Triclinic MgIn2SnAs4 from first principles

MgIn2SnAs4 was modelled from MgIn2SnAs4 (I-42m; itself a constructed crystal) by rearranging the Mg and In atoms into a pattern of space group P1.

VASP relaxed the cell in HSE06, with PBE PAW potentials (Mg, As, In_d, Sn_d), a 450 eV cutoff, Gaussian smearing of 0.02 eV, 25% exact exchange screened at 0.2 1/Å, and energies, forces and stresses corrected to twice the k-points along each axis by r2SCAN's change. A copy was also relaxed with r2SCAN (VASP).

Computing times, on virtual CPUs of a shared Intel Xeon server
Method | k-points | One run
HSE06 (VASP) | 2×2×2 | 8.3 min on 12 CPUs
r2SCAN (VASP) | 4×4×3 | 3.3 min on 8 CPUs
SCAN (VASP) | 4×4×3 | 11 min on 4 CPUs
CAM-B3LYP (VASP) | 2×2×2 | 7.2 min on 16 CPUs
One run is the wall time to compute the 16-atom cell from scratch, at fixed geometry with those k-points, plus any analysis of its bands, orbitals and charges, which differs between methods. Semilocal runs correct the energies, forces and stresses of HSE06 (VASP) for a coarse k-mesh, and a single run's time leaves them out.

The HSE06 k-mesh is coarse, which can put its gap about 0.05 eV off.

Property | Method and value
Band gap (eV) | HSE06 gives 0.64, r2SCAN gives 0.31
Formation energy (eV/atom) | HSE06 gives −0.382, r2SCAN gives −0.400
Volume per atom (Å³) | HSE06 gives 27.98, r2SCAN gives 28.05

In HSE06 the valence edge is mainly As p; the conduction edge is mainly As s and In s. CAM-B3LYP typically makes a semiconductor's gap 2.5 eV too wide. The hybrid CAM-B3LYP in the program VASP disagrees on the band gap, giving 2.93 eV. PBEsol in the program VASP disagrees on the formation energy, giving −0.226 eV/atom.

At 0 K, the machine-learned potential PET-MAD-S 1.6 finds no imaginary vibration at the zone centre. In HSE06 another ordering, of space group Fmm2, lies 7 meV/atom lower.

The crystal is triclinic (P1). Its primitive cell in extended XYZ format, in Å:
16
Lattice="-3.0398 3.0389 6.0508 3.041 -3.041 6.0525 6.0835 6.0826 -0.0005" pbc="T T T"
Mg -2.985 3.033 6.054
Mg 0.013 2.996 9.078
In 2.997 3.046 6.046
In 6.072 3.08 9.074
In -0.044 3.055 3.093
In 3.081 6.059 9.008
As -1.505 1.545 7.572
As 4.577 1.488 7.557
As 1.515 1.46 4.52
As 4.569 4.593 10.615
As 1.543 -1.523 7.541
As 1.465 4.56 7.582
As 1.496 1.557 10.609
As 4.592 4.562 4.525
Sn -0.018 0.027 6.108
Sn 3.064 3.016 12.046